Relaxed structures from a DFT study of these cases:
- dimethylbis(methylcyclopentadienyl)hafnium adsorbed on AlN(0001), with NH2 on three in four of the top Al atoms and NH3 on the rest
- the reaction N-H* + Hf(MeCp)2Me2 → N-Hf(MeCp)2Me* + CH4 (with that N pulled off the surface in the product's settled form, so that the unit has no bond to the surface; Hf(MeCp)2Me2 = dimethylbis(methylcyclopentadienyl)hafnium) on AlN(0001), with NH2 on three in four of the top Al atoms and NH3 on the rest
- the reaction N-H* + Hf(MeCp)2Me2 → N-Hf(MeCp)Me2* + MeCpH (Hf(MeCp)2Me2 = dimethylbis(methylcyclopentadienyl)hafnium) on AlN(0001), with NH2 on three in four of the top Al atoms and NH3 on the rest

They can include metastable forms and reference structures, such as a clean host or a free molecule. Learned potentials proposed many of the starting structures, and made any amorphous part.

A slab (Al48C13H52HfN60), relaxed in r2SCAN+rVV10 with the first 57 atoms held:
174
Lattice="10.7517 0 0 -5.3759 9.3113 0 0 0 35" pbc="T T F"
H 1.787 0.009 6
H -0.886 1.552 6
H 1.786 3.095 6
H 7.163 3.113 6
H 4.49 4.656 6
H 1.787 6.216 6
H 7.163 6.199 6
H -0.885 7.759 6
H 1.787 9.303 6
N 7.169 0.002 7.022
N 4.48 1.552 7.023
N 9.854 1.552 7.022
N 1.793 3.106 7.022
N 7.169 3.103 7.022
N -0.896 4.656 7.023
N 4.478 4.656 7.022
N -3.583 6.209 7.023
N 1.793 6.206 7.022
N -0.897 7.76 7.023
N 4.48 7.759 7.023
N -3.583 9.31 7.023
Al 3.621 0.063 7.587
Al 0.896 1.552 7.617
Al 6.199 1.552 7.587
Al 3.62 3.04 7.587
Al -1.755 3.167 7.587
Al 0.823 4.656 7.587
Al 6.272 4.656 7.617
Al -1.755 6.144 7.587
Al 3.62 6.271 7.587
Al 0.896 7.76 7.617
Al 6.199 7.759 7.587
Al 3.621 9.248 7.587
N 3.584 0 9.482
N 8.96 0 9.482
N 0.896 1.552 9.482
N 6.272 1.552 9.482
N -1.792 3.104 9.482
N 3.584 3.104 9.482
N 0.896 4.656 9.482
N 6.272 4.656 9.482
N -1.792 6.208 9.482
N 3.584 6.208 9.482
N -4.48 7.759 9.482
N 0.896 7.759 9.482
Al 1.792 0 10.07
Al 7.168 0 10.07
Al -0.896 1.552 10.07
Al 4.48 1.552 10.07
Al 1.792 3.104 10.07
Al 7.168 3.104 10.07
Al -0.896 4.656 10.07
Al 4.48 4.656 10.07
Al -3.584 6.208 10.07
Al 1.792 6.208 10.07
Al -0.896 7.759 10.07
Al 4.48 7.759 10.07
N 1.795 0.005 11.947
N 7.162 0 11.947
N 9.86 1.542 11.945
N 1.789 3.1 11.946
N 7.165 3.108 11.945
N 4.481 4.652 11.949
N 1.799 6.219 11.945
N 7.158 6.207 11.947
N -0.891 7.759 11.945
N 4.479 1.552 11.955
N -0.896 4.654 11.99
N 4.48 7.758 11.957
Al 8.945 3.067 12.543
Al 0.933 4.665 12.538
Al -1.814 6.236 12.542
Al 0.897 1.547 12.584
Al 6.274 1.554 12.571
Al 3.581 3.104 12.571
Al 6.266 4.655 12.587
Al 3.591 6.203 12.576
Al -4.477 7.769 12.571
Al 0.898 7.765 12.585
Al -1.79 9.308 12.572
Al 3.574 9.307 12.572
N 6.278 1.575 14.444
N 3.56 3.098 14.449
N 8.971 3.079 14.442
N 0.91 4.684 14.434
N -1.812 6.205 14.441
N -4.469 7.775 14.446
N -1.774 9.292 14.448
N 3.567 9.306 14.447
N 0.894 1.551 14.45
N 6.266 4.654 14.455
N 3.592 6.196 14.458
N 0.896 7.762 14.451
Al -0.894 4.65 14.682
Al 4.482 1.55 14.987
Al 4.484 7.762 14.993
Al 1.811 0.017 15.1
Al 7.147 0.01 15.099
Al 9.869 1.518 15.104
Al 1.765 3.104 15.084
Al 7.177 3.118 15.109
Al 4.48 4.632 15.095
Al 1.805 6.244 15.104
Al 7.138 6.209 15.095
Al -0.887 7.741 15.104
N 6.959 0.067 16.927
N 1.977 0.158 16.926
N 9.929 1.34 16.935
N 4.486 1.528 16.909
N 1.531 3.216 16.892
N 7.33 3.152 16.915
N 4.527 4.445 16.93
N 6.992 6.212 16.932
N 1.942 6.346 16.94
N -0.963 7.617 16.934
N 4.542 7.791 16.919
H 5.258 0.914 17.217
H 3.569 1.159 17.218
H 4.638 2.487 17.243
H 5.36 7.231 17.222
H 4.643 8.787 17.196
H 7.172 5.281 17.297
H 3.667 7.411 17.29
H -2.788 8.771 17.341
H 7.211 0.936 17.384
H 9.043 1.311 17.42
H -0.248 2.052 17.371
H 1.653 4.098 17.365
H 3.681 4.188 17.42
H 2.628 5.737 17.366
H -1.006 6.702 17.366
H -3.16 6.868 17.416
H -0.217 8.127 17.398
H 1.137 0.274 17.478
H 1.843 2.446 17.468
H 8.178 3.081 17.457
H 6.551 3.378 17.516
H 5.067 5.099 17.481
H 1.108 6.354 17.514
H 1.887 8.579 17.467
H -0.276 4.093 17.899
H -1.692 4.958 17.907
N -0.957 4.569 18.486
H 0.934 2.204 19.344
H -2.089 7.135 19.325
H 1.795 4.738 19.709
H 6.688 5.337 19.658
H 8.612 1.713 19.762
H 7.227 2.8 19.873
C 0.834 2.793 20.243
C -2.3 6.567 20.221
C 8.163 2.512 20.363
C 1.293 4.118 20.438
C 7.417 5.627 20.402
Hf -1.202 4.298 20.499
H 10.194 0.45 20.794
H 0.316 7.609 20.877
H 7.89 2.068 21.327
C 0.217 2.345 21.435
C -1.54 6.642 21.414
C -0.242 0.953 21.708
C 0.93 4.512 21.743
C 7.518 5.114 21.718
C -0.43 7.611 21.675
H -0.824 8.628 21.743
H 0.578 0.37 22.137
H 6.879 4.363 22.156
H 1.139 5.467 22.198
C -2.133 5.742 22.341
H 9.679 0.928 22.413
C 0.253 3.422 22.352
H 0.075 7.395 22.616
H -0.139 3.4 23.359
H -1.79 5.572 23.352

A slab (Al48C14H56HfN60), relaxed in r2SCAN+rVV10 with the first 57 atoms held:
179
Lattice="10.7517 0 0 -5.3759 9.3113 0 0 0 35" pbc="T T F"
H 1.787 0.009 6
H -0.886 1.552 6
H 1.786 3.095 6
H 7.163 3.113 6
H 4.49 4.656 6
H 1.787 6.216 6
H 7.163 6.199 6
H -0.885 7.759 6
H 1.787 9.303 6
N 7.169 0.002 7.022
N 4.48 1.552 7.023
N 9.854 1.552 7.022
N 1.793 3.106 7.022
N 7.169 3.103 7.022
N -0.896 4.656 7.023
N 4.478 4.656 7.022
N -3.583 6.209 7.023
N 1.793 6.206 7.022
N -0.897 7.76 7.023
N 4.48 7.759 7.023
N -3.583 9.31 7.023
Al 3.621 0.063 7.587
Al 0.896 1.552 7.617
Al 6.199 1.552 7.587
Al 3.62 3.041 7.587
Al -1.755 3.167 7.587
Al 0.823 4.656 7.587
Al 6.272 4.656 7.617
Al -1.755 6.144 7.587
Al 3.62 6.271 7.587
Al 0.896 7.76 7.617
Al 6.199 7.759 7.587
Al 3.621 9.248 7.587
N 3.584 0 9.482
N 8.96 0 9.482
N 0.896 1.552 9.482
N 6.272 1.552 9.482
N -1.792 3.104 9.482
N 3.584 3.104 9.482
N 0.896 4.656 9.482
N 6.272 4.656 9.482
N -1.792 6.207 9.482
N 3.584 6.207 9.482
N -4.48 7.759 9.482
N 0.896 7.759 9.482
Al 1.792 0 10.07
Al 7.168 0 10.07
Al -0.896 1.552 10.07
Al 4.48 1.552 10.07
Al 1.792 3.104 10.07
Al 7.168 3.104 10.07
Al -0.896 4.656 10.07
Al 4.48 4.656 10.07
Al -3.584 6.207 10.07
Al 1.792 6.207 10.07
Al -0.896 7.759 10.07
Al 4.48 7.759 10.07
N -0.889 1.551 11.946
N 7.166 3.112 11.945
N 1.786 9.307 11.946
N 1.794 0.005 11.951
N 4.477 1.552 11.959
N 1.788 3.103 11.952
N -0.895 4.658 11.958
N 4.484 4.653 11.952
N 1.793 6.211 11.951
N 7.163 6.206 11.952
N -0.894 7.756 11.951
N 4.482 7.757 11.958
Al 8.956 0.004 12.549
Al 0.899 1.552 12.583
Al 6.277 1.556 12.551
Al 3.577 3.108 12.569
Al 8.958 3.098 12.552
Al 0.902 4.659 12.569
Al 6.271 4.658 12.585
Al -1.8 6.211 12.567
Al 3.584 6.2 12.568
Al -4.472 7.765 12.568
Al 0.894 7.756 12.579
Al -1.792 9.303 12.568
N 8.95 0.004 14.422
N 6.28 1.561 14.425
N 8.959 3.093 14.426
N 0.899 1.551 14.462
N 3.571 3.103 14.454
N 0.898 4.667 14.454
N 6.272 4.658 14.465
N -1.811 6.204 14.452
N 3.592 6.199 14.452
N -4.472 7.778 14.453
N 0.893 7.755 14.456
N -1.78 9.297 14.455
Al 7.159 0.003 15.044
Al 4.487 1.553 14.969
Al -0.903 4.649 14.97
Al 4.477 7.767 14.967
Al 1.808 0.017 15.091
Al 9.855 1.544 15.054
Al 1.778 3.109 15.095
Al 7.175 3.108 15.066
Al 4.482 4.644 15.096
Al 1.802 6.217 15.092
Al 7.146 6.215 15.089
Al -0.89 7.736 15.085
N 7.065 0.016 16.904
N 1.94 0.153 16.935
N 4.582 1.546 16.899
N 9.877 1.454 16.917
N 1.627 3.159 16.939
N 7.251 3.189 16.931
N 4.515 4.496 16.938
N -0.954 4.578 16.904
N 1.919 6.325 16.937
N 6.971 6.268 16.931
N -0.832 7.553 16.929
N 4.449 7.85 16.896
H 5.413 0.987 17.17
H -0.034 1.932 17.239
H 4.698 2.516 17.221
H -0.161 4 17.215
H -1.854 4.135 17.182
H 3.56 7.459 17.228
H 1.733 8.354 17.212
H 4.513 8.849 17.174
H 7.886 0.442 17.321
H 3.717 1.154 17.281
H 9.124 1.982 17.346
H 6.408 3.666 17.252
H -0.864 5.53 17.268
H 5.227 7.302 17.272
H 7.209 2.29 17.397
H 1.813 4.021 17.43
H 3.695 4.199 17.445
H 2.584 5.748 17.429
H -3.586 7.136 17.409
H -1.689 7.316 17.409
H -2.781 8.86 17.412
H 1.126 0.277 17.523
H 1.97 2.37 17.472
H 5.031 5.18 17.476
H 7.262 5.496 17.516
H 1.059 6.406 17.465
H -0.311 8.211 17.493
H 9.095 0.457 19.087
H 6.413 0.558 19.083
H 2.271 7.584 19.762
H -0.174 7.677 20.013
C 3.812 9.187 19.992
C 6.151 0.942 20.06
H 7.127 2.945 20.088
C 3.062 8.032 20.347
H 0.153 2.02 20.355
H 1.369 0.754 20.505
C 6.533 2.195 20.593
H -1.674 8.298 20.701
C -0.597 8.205 20.871
C 10.143 0.122 21.006
C 5.408 0.241 21.038
C 0.46 1.164 20.958
C 3.539 7.581 21.597
H -0.465 7.579 21.755
Hf 7.765 0.484 21.937
C 6.004 2.286 21.902
H 0.723 1.525 21.952
C 4.572 8.454 22.008
C 5.319 1.083 22.178
H 3.158 6.743 22.16
H -1.528 2.933 22.271
H 6.125 3.119 22.577
C 8.876 2.145 22.949
H 5.109 8.399 22.944
H 4.817 0.835 23.1
H -0.999 1.773 23.488
H 8.224 2.629 23.684
H 1.108 7.887 23.685
C 1.816 8.713 23.816
H 2.695 8.298 24.319
H 6.722 0.11 24.507
